Relaxed structures from a DFT study of an O vacancy near the interface of SiO2 on the polar faces of GaN

They can include metastable forms and reference structures, such as a clean host or a free molecule. Learned potentials proposed many of the starting structures, and made any amorphous part.

A periodic cell (Ga79H6N75O72Si33, charge -1, net moment 1 μB), relaxed in r2SCAN:
265
Lattice="11.4786 0 0 -0.4415 11.4701 0 0.483 -0.349 25.1699" pbc="T T T"
N 2.312 8.887 0.433
N 8.471 7.242 0.515
N 4.608 11.157 0.604
N 9.394 4.22 0.7
N 6.263 4.92 0.741
N 3.234 5.773 0.72
N 0.127 6.518 0.723
N 5.424 8.055 0.69
N 1.903 0.501 0.846
N 1.024 3.508 0.85
N 10.724 9.605 0.824
N 7.736 10.397 0.839
N 10.329 1.225 0.902
N 7.213 1.964 0.892
N 4.128 2.763 0.964
Ga 4.085 9.39 1.224
Ga 8.029 5.471 1.277
Ga 1.891 7.103 1.273
Ga 10.268 7.778 1.266
Ga 7.213 8.591 1.335
Ga 1.043 10.13 1.327
Ga 6.774 0.154 1.394
Ga 3.733 0.924 1.36
Ga 8.993 2.469 1.443
Ga 2.778 4.034 1.443
Ga 11.135 4.777 1.374
Ga 5.013 6.243 1.376
Ga 0.578 1.743 1.506
Ga 5.899 3.226 1.528
Ga 9.469 10.928 1.501
N 1.916 7.092 3.248
N 10.27 7.822 3.248
N 4.11 9.36 3.218
N 6.776 0.163 3.348
N 3.698 0.931 3.331
N 11.165 4.766 3.326
N 8.082 5.537 3.259
N 5.01 6.299 3.311
N 7.213 8.58 3.282
N 1.039 10.114 3.282
N 0.603 1.72 3.419
N 8.976 2.478 3.387
N 5.895 3.231 3.436
N 2.788 4.02 3.37
N 9.439 10.889 3.417
Ga 3.237 5.817 3.95
Ga 0.139 6.568 3.914
Ga 5.436 8.094 3.93
Ga 2.367 8.862 3.94
Ga 1.931 0.42 3.978
Ga 10.311 1.211 4.04
Ga 7.22 1.942 4.024
Ga 4.11 2.721 4.005
Ga 1.02 3.515 4.008
Ga 9.395 4.277 3.98
Ga 6.339 5.039 3.988
Ga 8.529 7.303 3.951
Ga 10.761 9.587 3.965
Ga 7.661 10.358 3.988
Ga 4.567 11.122 3.968
N 1.92 0.424 5.923
N 4.115 2.735 5.943
N 1.025 3.505 5.932
N 9.398 4.277 5.925
N 6.338 5.044 5.928
N 3.259 5.815 5.887
N 0.152 6.573 5.877
N 8.535 7.317 5.908
N 5.458 8.096 5.893
N 2.375 8.877 5.894
N 10.772 9.607 5.91
N 7.673 10.365 5.935
N 4.577 11.132 5.922
N 10.318 1.204 5.974
N 7.217 1.956 5.955
Ga 2.789 4.04 6.545
Ga 11.175 4.781 6.538
Ga 1.934 7.086 6.512
Ga 6.79 0.168 6.582
Ga 3.679 0.936 6.56
Ga 0.619 1.713 6.595
Ga 8.984 2.481 6.583
Ga 5.897 3.255 6.564
Ga 8.088 5.548 6.61
Ga 5.018 6.317 6.574
Ga 10.298 7.844 6.56
Ga 7.221 8.592 6.589
Ga 4.141 9.353 6.579
Ga 1.039 10.126 6.602
Ga 9.447 10.873 6.589
N 1.962 7.095 8.434
N 6.807 0.174 8.522
N 3.679 0.946 8.495
N 0.645 1.718 8.536
N 8.984 2.471 8.511
N 5.897 3.265 8.503
N 2.779 4.062 8.467
N 11.171 4.777 8.467
N 5.035 6.317 8.528
N 10.294 7.861 8.506
N 7.237 8.6 8.545
N 4.161 9.354 8.541
N 9.472 10.874 8.528
N 8.076 5.543 8.569
N 1.041 10.136 8.569
Ga 0.188 6.58 9.014
Ga 4.094 2.77 9.054
Ga 4.584 11.176 9.119
Ga 10.342 1.204 9.158
Ga 7.211 1.974 9.151
Ga 1.031 3.526 9.16
Ga 9.418 4.248 9.155
Ga 6.303 5.023 9.246
Ga 3.257 5.821 9.166
Ga 8.551 7.325 9.214
Ga 5.499 8.071 9.216
Ga 2.369 8.846 9.157
Ga 7.72 10.388 9.216
Ga 1.944 0.447 9.258
Ga 10.763 9.614 9.274
N 4.04 2.805 10.932
N 0.252 6.601 10.878
N 10.363 1.219 11.046
N 7.171 1.975 11.091
N 1.001 3.577 11.107
N 9.406 4.227 11.091
N 3.283 5.835 11.078
N 2.424 8.847 11.107
N 7.774 10.404 11.137
N 4.578 11.199 11.072
N 8.552 7.302 11.19
N 5.522 8.087 11.232
N 1.989 0.445 11.271
N 6.254 4.994 11.257
N 10.802 9.562 11.291
Ga 4.185 9.402 11.486
Ga 11.166 4.896 11.591
Ga 6.835 0.174 11.729
Ga 3.783 1.081 11.721
Ga 8.984 2.421 11.713
Ga 5.768 3.143 11.707
Ga 10.386 7.674 11.682
Ga 2.779 4.069 11.756
Ga 8.063 5.479 11.765
Ga 1.938 7.046 11.78
Ga 0.587 1.781 11.874
Ga 7.311 8.663 11.888
Ga 1.124 10.086 11.897
Ga 4.949 6.312 11.961
Ga 9.547 10.978 12.006
O 10.679 6.02 13.078
O 4.894 1.987 13.172
H 2.831 4.003 13.28
H 1.738 6.91 13.285
O 8.725 1.876 13.442
O 6.051 11.098 13.407
O 8.2 5.295 13.556
O 7.405 8.855 13.712
O 1.345 9.686 13.662
O 4.753 6.388 13.793
Si 9.581 0.689 14.148
Si 9.643 5.494 14.223
Si 6.924 10.223 14.442
Si 4.943 2.348 14.772
O 6.034 3.571 14.829
O 10.131 4.095 14.854
Si 2.275 9.441 14.941
O 3.395 10.628 14.95
O 3.084 8.035 14.986
O 8.203 11.107 14.982
Si 3.875 6.624 15.127
O 10.587 1.466 15.209
O 3.5 2.838 15.305
O 2.777 5.411 15.314
O 9.662 6.685 15.325
O 0.962 3.342 15.599
O 5.407 1.108 15.699
O 5.891 10.046 15.698
Si 10.871 2.977 15.758
Si 2.446 3.925 15.879
O 7.351 5.747 16.034
Si 4.613 11.008 15.955
Si 6.748 4.224 16.128
O 1.422 9.533 16.3
Si 8.508 6.843 16.427
O 4.747 6.692 16.544
O 7.859 3.18 16.648
O 8.138 8.417 16.612
O 10.397 9.849 16.861
O 10.321 3.085 17.311
O 5.587 4.331 17.264
O 2.546 4.009 17.476
Si 0.394 9.575 17.509
Si 8.913 9.57 17.463
O 4.111 10.784 17.478
O 7.935 10.837 17.685
Si 5.236 5.814 17.841
O 9.091 6.416 17.874
Si 8.814 3.054 17.955
O 0.446 8.162 18.324
O 0.818 10.788 18.521
O 6.575 6.267 18.698
O 8.523 1.701 18.781
Si 2.666 4.784 18.869
O 4.019 5.685 18.896
Si 4.769 -0.201 19.003
Si 7.899 0.227 18.981
O 8.419 4.241 19.007
Si 8.129 5.841 19.043
O 9.277 9.114 18.986
O 6.309 0.252 19.15
O 1.398 5.762 19.116
O 3.879 1.132 19.261
Si 0.946 7.248 19.568
O 2.747 3.595 19.946
O 3.924 10.03 19.995
Si 1.095 -0.209 20.071
O 2.25 7.95 20.221
Si 3.035 2.054 20.299
Si 9.333 10.025 20.331
O 8.037 10.986 20.329
O 1.577 1.31 20.366
O 8.59 6.474 20.456
O 10.584 11.042 20.459
O 11.205 7.069 20.645
Si 2.796 9.306 20.92
O 1.544 10.324 21.035
Si 9.733 7.283 21.277
O 9.404 8.865 21.439
O 3.935 2.187 21.637
O 5.334 0.048 22.333
O 3.222 8.899 22.439
Si 4.829 1.499 22.783
O 9.649 6.736 22.825
O 5.731 8.989 23.405
O 6.058 2.264 23.524
O 4.923 4.489 23.511
O 11.077 4.611 23.538
O 1.102 7.686 23.528
O 9.797 2.251 23.614
O 8.371 4.422 23.628
O 2.336 5.085 23.561
O 1.133 1.212 23.724
O 6.983 6.59 23.659
O 7.801 -0.224 23.788
O 4.293 6.935 23.804
Si 2.292 8.723 23.779
O 8.338 8.662 23.829
Ga 5.61 10.732 23.781
O 9.925 10.676 23.807
O 3.707 1.089 23.948
Ga 0.765 5.928 23.936
Si 8.537 7.076 23.948
O 1.687 10.239 23.856
Si 9.804 3.79 24.047
Ga 6.611 4.023 23.963
Ga 10.871 0.915 24.104
Si 3.787 5.412 24.097
Si 5.748 7.591 24.092
Si 8.46 10.197 24.239
Si 2.331 0.315 24.259
H 7.673 1.58 25.036
H 1.514 3.109 24.996
H 11.151 9.371 24.978
H 4.681 2.434 25.118

A periodic cell (Ga79H6N75O72Si33), relaxed in r2SCAN:
265
Lattice="11.4786 0 0 -0.4415 11.4701 0 0.483 -0.349 25.1699" pbc="T T T"
N 2.308 8.875 0.44
N 8.467 7.229 0.52
N 4.604 11.145 0.607
N 9.391 4.208 0.709
N 6.258 4.909 0.748
N 3.23 5.762 0.726
N 0.123 6.506 0.729
N 5.421 8.043 0.693
N 10.72 9.593 0.833
N 7.733 10.384 0.847
N 1.899 0.489 0.854
N 10.326 1.213 0.911
N 7.21 1.953 0.899
N 1.02 3.496 0.859
N 4.124 2.752 0.972
Ga 4.081 9.379 1.221
Ga 8.024 5.459 1.276
Ga 1.887 7.092 1.271
Ga 10.263 7.765 1.264
Ga 7.209 8.578 1.333
Ga 1.039 10.118 1.328
Ga 6.769 0.142 1.391
Ga 3.73 0.912 1.357
Ga 8.99 2.457 1.445
Ga 2.774 4.024 1.445
Ga 11.131 4.766 1.375
Ga 5.009 6.232 1.375
Ga 0.574 1.731 1.509
Ga 5.895 3.215 1.529
Ga 9.465 10.917 1.503
N 4.107 9.349 3.222
N 3.693 0.92 3.338
N 11.162 4.754 3.335
N 8.078 5.526 3.265
N 5.005 6.288 3.315
N 1.912 7.081 3.253
N 10.266 7.811 3.253
N 7.208 8.568 3.286
N 1.036 10.104 3.29
N 6.772 0.152 3.352
N 0.599 1.709 3.43
N 8.972 2.466 3.396
N 5.891 3.22 3.442
N 2.782 4.009 3.378
N 9.435 10.878 3.426
Ga 3.233 5.808 3.946
Ga 0.135 6.559 3.91
Ga 8.524 7.292 3.947
Ga 5.432 8.083 3.925
Ga 2.364 8.85 3.936
Ga 1.927 0.409 3.978
Ga 10.306 1.2 4.04
Ga 7.214 1.93 4.021
Ga 4.106 2.71 4
Ga 1.016 3.504 4.009
Ga 9.39 4.267 3.976
Ga 6.334 5.029 3.985
Ga 10.757 9.574 3.961
Ga 7.656 10.346 3.983
Ga 4.563 11.11 3.963
N 1.915 0.414 5.937
N 4.111 2.725 5.948
N 1.021 3.494 5.946
N 9.392 4.267 5.93
N 6.332 5.035 5.932
N 3.255 5.805 5.891
N 0.148 6.564 5.882
N 8.53 7.307 5.911
N 5.453 8.085 5.897
N 2.372 8.865 5.898
N 10.768 9.596 5.915
N 7.668 10.354 5.937
N 4.574 11.12 5.925
N 10.315 1.194 5.987
N 7.21 1.945 5.959
Ga 3.682 0.925 6.548
Ga 2.79 4.032 6.536
Ga 11.166 4.776 6.527
Ga 1.931 7.075 6.508
Ga 6.786 0.155 6.577
Ga 0.614 1.703 6.591
Ga 8.974 2.473 6.573
Ga 5.893 3.247 6.558
Ga 8.08 5.539 6.604
Ga 5.014 6.308 6.57
Ga 10.292 7.832 6.554
Ga 7.215 8.58 6.584
Ga 4.137 9.341 6.575
Ga 1.035 10.109 6.59
Ga 9.44 10.857 6.579
N 1.959 7.083 8.438
N 6.803 0.161 8.525
N 3.684 0.936 8.497
N 8.971 2.462 8.512
N 5.89 3.257 8.504
N 2.779 4.057 8.47
N 11.162 4.773 8.469
N 5.03 6.308 8.532
N 10.288 7.853 8.508
N 7.232 8.588 8.547
N 4.157 9.343 8.545
N 9.464 10.858 8.531
N 0.637 1.709 8.572
N 8.071 5.533 8.57
N 1.037 10.117 8.573
Ga 0.184 6.579 9.008
Ga 10.3 1.184 9.12
Ga 7.195 1.963 9.145
Ga 4.093 2.763 9.054
Ga 1.032 3.55 9.116
Ga 9.407 4.242 9.148
Ga 4.586 11.159 9.118
Ga 1.965 0.412 9.202
Ga 6.298 5.015 9.242
Ga 3.258 5.818 9.168
Ga 8.545 7.315 9.211
Ga 5.495 8.061 9.215
Ga 2.371 8.829 9.158
Ga 7.709 10.37 9.214
Ga 10.755 9.598 9.273
N 4.033 2.796 10.936
N 0.251 6.587 10.875
N 10.341 1.205 11.049
N 7.161 1.962 11.088
N 0.994 3.57 11.12
N 9.4 4.215 11.09
N 3.275 5.822 11.087
N 2.419 8.842 11.113
N 7.773 10.396 11.138
N 4.566 11.188 11.076
N 8.546 7.294 11.188
N 5.518 8.079 11.234
N 1.985 0.443 11.302
N 6.248 4.985 11.256
N 10.797 9.548 11.295
Ga 0.606 1.75 11.429
Ga 4.183 9.39 11.5
Ga 11.141 4.903 11.59
Ga 6.829 0.162 11.734
Ga 3.808 1.079 11.74
Ga 8.951 2.43 11.718
Ga 5.768 3.14 11.713
Ga 10.378 7.655 11.69
Ga 2.798 4.066 11.77
Ga 8.052 5.477 11.766
Ga 1.933 7.037 11.789
Ga 7.305 8.651 11.892
Ga 1.11 10.048 11.915
Ga 4.95 6.307 11.968
Ga 9.529 10.935 12.023
O 10.663 6.031 13.069
O 4.895 1.978 13.174
H 2.778 3.948 13.29
H 1.719 6.91 13.291
O 8.712 1.856 13.431
O 6.045 11.075 13.405
O 8.197 5.28 13.552
O 7.418 8.849 13.712
O 1.341 9.698 13.678
O 4.759 6.376 13.792
Si 9.568 0.674 14.142
Si 9.637 5.487 14.222
Si 6.919 10.208 14.45
Si 4.952 2.339 14.781
O 6.043 3.561 14.815
O 10.149 4.076 14.804
O 3.091 8.03 14.967
Si 2.28 9.435 14.954
O 3.397 10.625 14.955
O 8.198 11.103 14.981
O 10.639 1.463 15.12
Si 3.883 6.62 15.131
O 3.509 2.832 15.305
O 2.786 5.404 15.305
O 9.669 6.666 15.329
O 0.978 3.332 15.558
O 5.418 1.096 15.697
Si 10.887 2.968 15.727
O 5.888 10.032 15.701
Si 2.455 3.921 15.88
O 7.357 5.74 16.024
Si 4.613 10.999 15.968
Si 6.753 4.218 16.12
O 1.428 9.514 16.309
Si 8.512 6.834 16.431
O 4.754 6.688 16.542
O 7.866 3.172 16.629
O 8.146 8.409 16.604
O 10.402 9.838 16.862
O 5.584 4.322 17.246
O 10.325 3.052 17.268
O 2.525 4.005 17.473
Si 0.396 9.562 17.52
Si 8.92 9.556 17.468
O 4.11 10.778 17.486
O 7.937 10.82 17.68
Si 5.24 5.801 17.839
Si 8.821 3.035 17.936
O 9.096 6.409 17.875
O 0.447 8.149 18.331
O 0.819 10.778 18.525
O 6.583 6.243 18.692
O 8.534 1.685 18.759
Si 2.663 4.774 18.872
O 4.019 5.672 18.885
Si 4.773 -0.211 19.015
Si 7.904 0.214 18.977
O 8.439 4.224 18.987
Si 8.138 5.823 19.042
O 9.281 9.099 18.988
O 6.315 0.245 19.144
O 1.399 5.753 19.124
O 3.882 1.119 19.273
Si 0.947 7.239 19.578
O 2.754 3.583 19.942
O 3.934 10.015 20.001
Si 1.098 -0.218 20.076
O 2.251 7.942 20.228
Si 3.033 2.043 20.307
Si 9.334 10.01 20.336
O 8.042 10.976 20.325
O 1.572 1.304 20.367
O 8.595 6.451 20.457
O 10.588 11.021 20.467
O 11.206 7.06 20.653
Si 2.801 9.298 20.926
O 1.556 10.322 21.039
Si 9.732 7.268 21.282
O 9.393 8.848 21.442
O 3.925 2.179 21.65
O 5.333 0.042 22.331
O 3.221 8.892 22.448
Si 4.824 1.49 22.79
O 9.646 6.721 22.829
O 5.729 8.978 23.409
O 6.052 2.252 23.537
O 4.919 4.477 23.517
O 11.075 4.595 23.548
O 1.098 7.674 23.535
O 9.787 2.236 23.628
O 8.369 4.413 23.64
O 2.332 5.071 23.568
O 1.131 1.205 23.735
O 6.978 6.577 23.663
O 7.798 -0.235 23.798
O 4.288 6.924 23.81
O 8.334 8.648 23.837
Si 2.287 8.712 23.782
Ga 5.608 10.721 23.776
O 9.924 10.662 23.817
Ga 0.761 5.915 23.936
O 1.677 10.225 23.866
O 3.707 1.07 23.958
Ga 6.608 4.011 23.965
Si 8.533 7.062 23.95
Ga 10.867 0.903 24.106
Si 9.8 3.777 24.053
Si 3.783 5.4 24.099
Si 5.743 7.579 24.093
Si 8.457 10.184 24.244
Si 2.326 0.302 24.265
H 7.671 1.571 25.042
H 1.51 3.096 25.005
H 11.147 9.361 24.985
H 4.679 2.425 25.126

A periodic cell (Ga79H6N75O72Si33, charge +1, net moment 1 μB), relaxed in r2SCAN:
265
Lattice="11.4786 0 0 -0.4415 11.4701 0 0.483 -0.349 25.1699" pbc="T T T"
N 2.304 8.858 0.434
N 8.46 7.21 0.509
N 4.596 11.123 0.604
N 9.383 4.19 0.701
N 6.251 4.888 0.745
N 3.223 5.741 0.715
N 0.119 6.489 0.715
N 5.412 8.019 0.685
N 1.889 0.47 0.845
N 1.009 3.476 0.85
N 10.71 9.572 0.827
N 7.722 10.362 0.847
N 10.315 1.196 0.909
N 7.199 1.932 0.9
N 4.111 2.731 0.967
Ga 10.254 7.744 1.248
Ga 4.073 9.356 1.21
Ga 3.718 0.891 1.344
Ga 8.016 5.439 1.263
Ga 1.882 7.071 1.258
Ga 7.199 8.556 1.321
Ga 1.03 10.098 1.313
Ga 6.759 0.121 1.385
Ga 8.979 2.439 1.436
Ga 2.763 4.004 1.432
Ga 11.123 4.748 1.359
Ga 4.999 6.209 1.365
Ga 0.564 1.711 1.499
Ga 5.881 3.193 1.522
Ga 9.455 10.897 1.494
N 1.897 7.052 3.246
N 10.251 7.782 3.244
N 4.089 9.323 3.216
N 3.675 0.895 3.331
N 11.145 4.727 3.323
N 8.06 5.497 3.257
N 4.986 6.259 3.309
N 7.189 8.541 3.28
N 1.019 10.077 3.283
N 6.752 0.126 3.352
N 0.581 1.682 3.424
N 8.953 2.44 3.393
N 5.87 3.194 3.44
N 2.764 3.981 3.37
N 9.417 10.851 3.423
Ga 3.215 5.776 3.937
Ga 0.12 6.528 3.893
Ga 8.507 7.262 3.926
Ga 5.41 8.053 3.909
Ga 2.347 8.821 3.921
Ga 10.74 9.546 3.944
Ga 4.54 11.083 3.95
Ga 1.91 0.383 3.962
Ga 10.288 1.174 4.025
Ga 7.194 1.906 4.009
Ga 4.084 2.683 3.994
Ga 0.999 3.477 3.995
Ga 9.374 4.241 3.963
Ga 6.315 5.001 3.973
Ga 7.636 10.319 3.969
N 1.891 0.384 5.927
N 0.997 3.458 5.935
N 9.37 4.235 5.924
N 6.305 5.002 5.926
N 3.228 5.764 5.888
N 0.127 6.523 5.874
N 8.506 7.27 5.895
N 5.42 8.048 5.888
N 2.348 8.829 5.891
N 10.744 9.56 5.911
N 7.637 10.322 5.938
N 4.54 11.089 5.921
N 10.287 1.16 5.983
N 7.183 1.918 5.955
N 4.081 2.692 5.95
Ga 3.651 0.894 6.547
Ga 5.86 3.216 6.548
Ga 2.756 3.995 6.541
Ga 11.147 4.734 6.519
Ga 1.907 7.037 6.493
Ga 10.269 7.786 6.522
Ga 7.184 8.534 6.545
Ga 6.747 0.131 6.551
Ga 0.59 1.671 6.572
Ga 8.948 2.444 6.554
Ga 8.054 5.503 6.584
Ga 4.982 6.269 6.558
Ga 4.111 9.31 6.561
Ga 1.018 10.081 6.564
Ga 9.415 10.823 6.551
N 1.93 7.042 8.428
N 6.748 0.139 8.515
N 3.64 0.899 8.508
N 8.942 2.431 8.506
N 5.852 3.221 8.503
N 2.731 4.008 8.485
N 11.14 4.717 8.468
N 4.99 6.262 8.529
N 10.259 7.791 8.487
N 7.19 8.53 8.515
N 4.125 9.31 8.548
N 9.429 10.811 8.537
N 0.598 1.665 8.551
N 8.037 5.496 8.558
N 1.018 10.09 8.557
Ga 0.162 6.518 8.99
Ga 10.284 1.165 9.077
Ga 7.165 1.942 9.126
Ga 4.055 2.725 9.057
Ga 9.381 4.218 9.127
Ga 2.335 8.788 9.135
Ga 7.63 10.316 9.102
Ga 4.535 11.126 9.119
Ga 1.911 0.396 9.227
Ga 0.989 3.475 9.156
Ga 6.266 4.978 9.233
Ga 3.217 5.769 9.167
Ga 8.511 7.271 9.188
Ga 5.453 8.013 9.19
Ga 10.758 9.524 9.174
N 3.998 2.758 10.945
N 0.222 6.535 10.858
N 10.268 1.134 11.046
N 7.14 1.948 11.085
N 9.372 4.193 11.076
N 3.23 5.774 11.095
N 2.365 8.8 11.092
N 7.662 10.323 11.053
N 4.527 11.144 11.118
N 0.925 3.475 11.16
N 8.509 7.259 11.175
N 5.473 8.036 11.22
N 1.939 0.413 11.293
N 6.222 4.95 11.254
N 10.786 9.483 11.285
Ga 4.122 9.329 11.472
Ga 9.435 10.799 11.483
Ga 11.119 4.854 11.592
Ga 6.778 0.152 11.674
Ga 0.519 1.667 11.741
Ga 8.919 2.421 11.669
Ga 5.726 3.12 11.726
Ga 10.345 7.578 11.685
Ga 3.756 1.054 11.751
Ga 2.735 4.012 11.782
Ga 8.02 5.438 11.771
Ga 1.892 6.998 11.784
Ga 7.246 8.58 11.866
Ga 1.114 10.043 11.916
Ga 4.912 6.258 11.957
O 10.639 6.05 13.053
O 4.897 2.053 13.21
H 2.722 3.927 13.306
H 1.666 6.945 13.29
O 6.749 -0.086 13.436
O 8.922 2.071 13.472
O 8.2 5.291 13.562
O 7.433 8.961 13.651
O 1.439 9.839 13.683
O 4.81 6.386 13.781
Si 9.614 5.599 14.248
Si 9.665 1.079 14.438
Si 7.088 10.359 14.383
O 8.564 11.121 14.737
Si 4.977 2.446 14.813
O 6.082 3.654 14.87
O 3.16 8.102 14.857
Si 2.393 9.526 14.939
O 3.575 10.658 14.942
O 10.166 4.279 14.984
Si 3.93 6.696 15.104
O 3.529 2.936 15.335
O 2.817 5.507 15.304
O 9.631 6.859 15.262
O 10.542 1.728 15.591
O 5.459 1.216 15.735
O 1.002 3.507 15.714
O 6.129 10.265 15.689
Si 2.518 4.049 15.94
Si 10.917 3.29 16.005
O 7.38 5.882 16.011
Si 4.755 11.099 15.975
Si 6.79 4.355 16.157
O 1.567 9.59 16.311
Si 8.531 6.98 16.433
O 4.778 6.824 16.519
O 8.214 8.563 16.644
O 7.929 3.34 16.698
O 10.529 9.901 16.853
O 5.634 4.488 17.288
O 10.358 3.443 17.525
O 2.654 4.15 17.52
Si 0.52 9.609 17.518
Si 9.051 9.68 17.494
O 4.256 10.814 17.48
O 8.147 11.016 17.665
Si 5.273 5.982 17.843
O 9.123 6.495 17.857
Si 8.813 3.259 18.071
O 0.535 8.175 18.291
O 0.938 10.807 18.541
O 6.607 6.495 18.657
O 8.582 1.858 18.817
Si 2.77 4.897 18.932
O 4.077 5.864 18.914
Si 4.897 -0.164 19.018
Si 8.032 0.348 18.986
O 9.395 9.225 19.013
O 6.443 0.289 19.124
O 8.32 4.411 19.101
Si 8.13 6.025 19.059
O 1.473 5.82 19.214
O 4.012 1.174 19.268
Si 1 7.321 19.596
O 2.946 3.681 19.959
O 4.049 10.06 19.997
Si 1.222 -0.112 20.068
O 2.271 8.081 20.237
O 1.664 1.433 20.266
Si 3.151 2.118 20.283
O 8.175 11.115 20.329
O 8.596 6.676 20.448
Si 9.454 10.134 20.367
O 10.722 11.125 20.488
O 11.234 7.16 20.642
Si 2.891 9.401 20.943
O 1.718 10.509 21.066
Si 9.777 7.394 21.3
O 9.493 8.981 21.484
O 3.978 2.196 21.664
O 5.36 0.038 22.326
O 3.26 8.942 22.465
Si 4.843 1.475 22.804
O 9.667 6.762 22.813
O 5.739 8.96 23.404
O 4.928 4.469 23.503
O 11.066 4.593 23.538
O 1.136 7.644 23.497
O 6.057 2.235 23.577
O 9.781 2.228 23.618
O 8.372 4.422 23.633
O 2.333 5.036 23.558
O 6.978 6.561 23.649
O 1.124 1.191 23.727
O 7.796 -0.246 23.804
O 4.279 6.911 23.797
O 8.325 8.635 23.832
Si 2.3 8.703 23.771
Ga 5.609 10.7 23.775
O 9.92 10.651 23.829
O 3.705 1.031 23.944
Ga 0.77 5.898 23.92
Si 8.534 7.048 23.935
O 1.643 10.198 23.872
Si 9.798 3.768 24.043
Ga 6.612 4.003 23.962
Ga 10.86 0.894 24.101
Si 3.782 5.38 24.084
Si 5.74 7.558 24.081
Si 8.452 10.169 24.243
Si 2.316 0.279 24.251
H 7.653 1.55 25.044
H 1.502 3.073 24.996
H 11.136 9.347 24.98
H 4.675 2.407 25.121
